Relaxed surfaces of Th2MgGa2 (P4/mbm)

Miller indices refer to the conventional cell with roughly a = 7.5 Å, c = 4.4 Å. A slab's termination, or an adsorbate's site, needn't be the most stable one. Unless it was free, the lattice is the bulk crystal's, which may come from another functional.

A (201) slab (16 Ga, 8 Mg and 16 Th atoms), relaxed in r2SCAN:
40
Lattice="7.5636 0 0 0 11.5969 0 0 0 25.6143" pbc="T T F"
Ga 4.817 5.575 7.875
Ga 6.528 11.373 7.875
Th 5.154 2.451 8.198
Th 6.192 8.249 8.198
Mg 7.508 4.928 8.658
Mg 3.837 10.726 8.658
Th 1.232 1.631 8.962
Th 2.55 7.43 8.962
Ga 2.827 4.292 9.094
Ga 0.955 10.091 9.094
Ga 6.628 3.105 10.702
Ga 4.717 8.903 10.702
Th 5.09 5.775 11.01
Th 6.255 11.574 11.01
Mg 3.747 2.49 11.363
Mg 0.035 8.288 11.363
Th 1.334 5.047 11.769
Th 2.448 10.845 11.769
Ga 0.921 1.909 12.068
Ga 2.861 7.707 12.068
Ga 4.702 0.687 13.546
Ga 6.643 6.486 13.546
Th 6.23 3.348 13.846
Th 5.116 9.146 13.846
Mg 7.529 0.107 14.251
Mg 3.817 5.905 14.251
Th 2.474 2.619 14.604
Th 1.308 8.418 14.604
Ga 0.935 5.29 14.912
Ga 2.847 11.088 14.912
Ga 4.737 4.102 16.52
Ga 6.609 9.901 16.52
Th 5.014 0.965 16.652
Th 6.332 6.763 16.652
Mg 0.055 3.467 16.957
Mg 3.727 9.265 16.957
Th 1.372 0.146 17.417
Th 2.41 5.944 17.417
Ga 2.746 2.82 17.739
Ga 1.035 8.618 17.739

A (211) slab (32 Ga, 16 Mg and 32 Th atoms), relaxed in r2SCAN:
80
Lattice="11.5644 0 0 5.0119 16.2227 0 0 0 26.3427" pbc="T T F"
Mg 0.777 1.425 8.221
Ga 5.127 4.68 8.81
Ga 13.358 12.756 8.84
Th 7.498 6.668 8.881
Ga 12.774 6.717 8.892
Th 15.772 14.611 8.92
Ga 9.527 14.833 8.906
Th 4.19 1.69 9.124
Th 12.398 9.801 9.125
Mg 7.445 3.064 9.344
Mg 4.126 11.119 9.326
Th 7.508 12.449 9.348
Ga 9.817 1.39 9.431
Th 10.756 4.389 9.353
Ga 7.085 15.495 9.445
Ga 10.357 7.409 9.473
Ga 6.527 9.53 9.458
Th 4.04 7.544 9.618
Th 12.347 15.628 9.666
Mg 2.53 4.526 10.377
Mg 10.801 12.645 10.435
Th 9.18 9.65 11.256
Th 0.921 1.544 11.37
Ga 6.196 1.629 11.491
Ga 6.571 7.805 11.491
Ga 14.46 9.735 11.465
Ga 14.905 15.907 11.493
Th 5.794 4.82 11.794
Th 14.089 12.931 11.819
Mg 9.109 6.124 11.871
Th 12.448 7.368 11.917
Mg 5.864 14.219 11.911
Th 9.179 15.489 11.927
Ga 3.759 2.395 12.126
Ga 12.018 10.49 12.113
Ga 11.588 4.441 12.199
Ga 8.32 12.553 12.21
Th 9.021 2.601 12.346
Th 5.728 10.734 12.34
Mg 4.171 7.638 13.152
Mg 12.47 15.756 13.19
Th 2.609 4.57 13.996
Th 10.913 12.66 14.003
Ga 11.606 2.73 14.143
Ga 8.322 10.842 14.132
Ga 7.871 4.777 14.216
Ga 4.624 12.904 14.229
Th 7.462 7.905 14.415
Mg 10.777 9.176 14.432
Th 15.758 16.027 14.425
Mg 2.52 1.048 14.472
Th 5.835 2.352 14.549
Th 14.117 10.463 14.524
Ga 5.434 5.542 14.851
Ga 13.301 7.488 14.85
Ga 13.746 13.659 14.877
Ga 10.07 15.589 14.852
Th 10.709 5.627 14.972
Th 7.462 13.745 15.087
Mg 5.841 10.749 15.908
Mg 9.1 2.646 15.966
Th 4.294 7.766 16.677
Th 12.602 15.851 16.724
Ga 1.813 5.782 16.912
Ga 9.557 7.899 16.898
Ga 10.114 13.865 16.885
Ga 6.285 15.985 16.87
Th 0.873 2.783 16.989
Mg 4.185 4.108 16.999
Th 9.134 10.946 16.995
Mg 12.515 12.276 17.017
Th 7.439 5.482 17.219
Th 4.243 13.594 17.218
Ga 7.114 8.561 17.437
Th 12.434 8.784 17.423
Th 4.131 0.504 17.461
Ga 10.42 0.455 17.45
Ga 6.503 2.492 17.533
Ga 14.848 10.639 17.503
Mg 10.852 5.746 18.122

A (100) slab (16 Ga, 8 Mg and 16 Th atoms), relaxed in r2SCAN:
40
Lattice="4.3955 0 0 0 15.1272 0 0 0 30.7472" pbc="T T F"
Mg 2.198 14.928 8.057
Ga 2.198 4.482 8.831
Ga 2.198 12.177 8.845
Th 0 2.487 9.224
Th 0 10.12 9.23
Th 0 6.212 10.209
Th 0 13.817 10.297
Ga 2.198 8.485 10.574
Ga 2.198 0.994 10.745
Mg 2.198 3.788 11.65
Mg 2.198 11.343 11.639
Ga 2.198 6.63 12.462
Ga 2.198 14.201 12.554
Th 0 8.868 12.895
Th 0 1.315 12.963
Th 0 5.117 14.044
Th 0 12.678 14.069
Ga 2.198 10.421 14.426
Ga 2.198 2.864 14.461
Mg 2.198 7.568 15.34
Mg 2.198 15.123 15.408
Ga 2.198 4.699 16.287
Ga 2.198 12.27 16.321
Th 0 2.446 16.703
Th 0 10.013 16.678
Th 0 6.248 17.784
Th 0 13.823 17.852
Ga 2.198 8.49 18.193
Ga 2.198 0.933 18.285
Mg 2.198 3.776 19.098
Mg 2.198 11.348 19.108
Ga 2.198 6.569 20.002
Ga 2.198 14.206 20.173
Th 0 1.351 20.538
Th 0 8.874 20.45
Th 0 5.076 21.523
Th 0 12.571 21.517
Ga 2.198 3.082 21.916
Ga 2.198 10.514 21.902
Mg 2.198 7.762 22.69

A (310) slab (20 Ga, 10 Mg and 20 Th atoms), relaxed in r2SCAN:
50
Lattice="4.3955 0 0 0 23.9182 0 0 0 26.4161" pbc="T T F"
Ga 2.198 21.452 7.934
Th 0 13.952 8.121
Th 0 10.003 8.241
Ga 2.198 7.881 8.44
Ga 2.198 1.853 8.451
Mg 2.198 16.714 8.525
Mg 2.198 4.838 8.567
Th 0 23.454 8.706
Th 0 19.574 8.874
Ga 2.198 11.98 9.005
Ga 2.198 14.304 10.233
Th 0 2.88 10.404
Th 0 6.836 10.361
Ga 2.198 0.588 10.763
Ga 2.198 18.587 10.77
Mg 2.198 21.57 10.816
Mg 2.198 9.56 10.892
Th 0 16.279 11.151
Th 0 12.307 11.373
Ga 2.198 4.792 11.491
Ga 2.198 7.132 12.645
Th 0 23.606 12.713
Th 0 19.638 12.814
Ga 2.198 17.383 13.133
Mg 2.198 2.392 13.208
Mg 2.198 14.351 13.208
Ga 2.198 11.319 13.283
Th 0 9.064 13.602
Th 0 5.096 13.703
Ga 2.198 21.57 13.771
Ga 2.198 23.91 14.925
Th 0 16.395 15.043
Th 0 12.422 15.265
Mg 2.198 19.142 15.524
Mg 2.198 7.131 15.6
Ga 2.198 10.115 15.647
Ga 2.198 4.196 15.653
Th 0 1.904 16.012
Th 0 21.866 16.055
Ga 2.198 14.398 16.183
Ga 2.198 16.722 17.411
Th 0 9.128 17.542
Th 0 5.248 17.71
Mg 2.198 23.863 17.849
Mg 2.198 11.987 17.891
Ga 2.198 2.93 17.965
Ga 2.198 20.821 17.976
Th 0 18.698 18.175
Th 0 14.75 18.295
Ga 2.198 7.25 18.482

A (301) slab (40 Ga, 20 Mg and 40 Th atoms), relaxed in r2SCAN:
100
Lattice="15.1272 0 0 0 15.2016 0 0 0 26.5549" pbc="T T F"
Mg 3.603 0.02 8.137
Th 6.155 12.643 8.143
Ga 4.832 9.971 8.225
Ga 12.377 10.025 8.207
Th 13.89 12.585 8.227
Ga 8.313 14.54 8.731
Ga 0.89 14.608 8.736
Th 2.584 12.077 8.925
Th 5.139 6.998 9.036
Th 12.7 7.002 9.021
Th 10.126 12.082 8.957
Mg 7.514 9.531 9.082
Mg 15.088 9.485 9.054
Ga 14.105 4.348 9.171
Ga 6.545 4.361 9.183
Ga 2.822 8.984 9.626
Ga 10.384 9.009 9.624
Th 1.235 6.345 9.94
Th 8.794 6.367 9.925
Th 13.871 1.281 10.026
Mg 3.832 3.705 10.022
Th 6.292 1.274 10.061
Mg 11.404 3.844 10.079
Ga 12.295 13.841 10.333
Ga 4.753 13.808 10.456
Ga 8.512 3.347 10.625
Ga 0.919 3.334 10.683
Th 10.003 0.68 11.02
Th 2.451 0.698 11.132
Mg 7.56 13.335 11.209
Mg 0.022 13.362 11.22
Th 5.072 10.787 11.268
Th 12.641 10.787 11.254
Ga 6.617 8.098 11.388
Ga 14.187 8.101 11.38
Ga 10.425 12.897 11.94
Ga 2.867 12.879 11.981
Mg 3.737 7.609 12.148
Mg 11.313 7.611 12.136
Th 1.312 10.222 12.09
Th 8.889 10.208 12.116
Th 6.218 5.081 12.209
Th 13.797 5.09 12.216
Ga 12.279 2.386 12.417
Ga 4.74 2.395 12.507
Ga 0.922 7.171 12.939
Ga 8.472 7.164 12.939
Th 2.461 4.492 13.134
Th 10.009 4.5 13.112
Mg 0 1.956 13.277
Mg 7.564 1.956 13.277
Th 5.119 14.614 13.443
Th 12.666 14.621 13.421
Ga 6.655 11.949 13.616
Ga 14.205 11.943 13.615
Ga 10.387 1.517 14.048
Ga 2.848 1.526 14.138
Th 1.33 14.023 14.339
Th 8.909 14.032 14.346
Th 6.239 8.905 14.439
Mg 3.814 11.502 14.419
Mg 11.39 11.505 14.406
Th 13.815 8.891 14.465
Ga 4.703 6.217 14.615
Ga 12.26 6.235 14.574
Ga 0.941 11.012 15.175
Ga 8.51 11.015 15.167
Mg 7.567 5.778 15.346
Mg 15.105 5.751 15.335
Th 2.486 8.326 15.301
Th 10.055 8.327 15.287
Th 12.676 3.214 15.423
Th 5.124 3.232 15.535
Ga 6.615 0.565 15.93
Ga 14.208 0.577 15.872
Ga 10.375 5.305 16.099
Ga 2.832 5.272 16.222
Mg 3.723 0.068 16.476
Mg 11.295 0.207 16.533
Th 1.256 2.63 16.529
Th 8.835 2.637 16.494
Th 6.334 12.746 16.629
Th 13.892 12.768 16.615
Ga 4.743 10.104 16.93
Ga 12.306 10.129 16.929
Ga 1.022 14.765 17.383
Ga 8.582 14.752 17.372
Mg 0.039 9.628 17.501
Mg 7.613 9.582 17.472
Th 2.428 12.112 17.534
Th 9.988 12.116 17.519
Th 5.001 7.031 17.598
Th 12.544 7.036 17.63
Ga 14.237 4.505 17.819
Ga 6.814 4.574 17.824
Th 1.237 6.528 18.328
Ga 2.75 9.088 18.348
Ga 10.295 9.143 18.33
Mg 11.524 3.892 18.417
Th 8.972 6.47 18.412
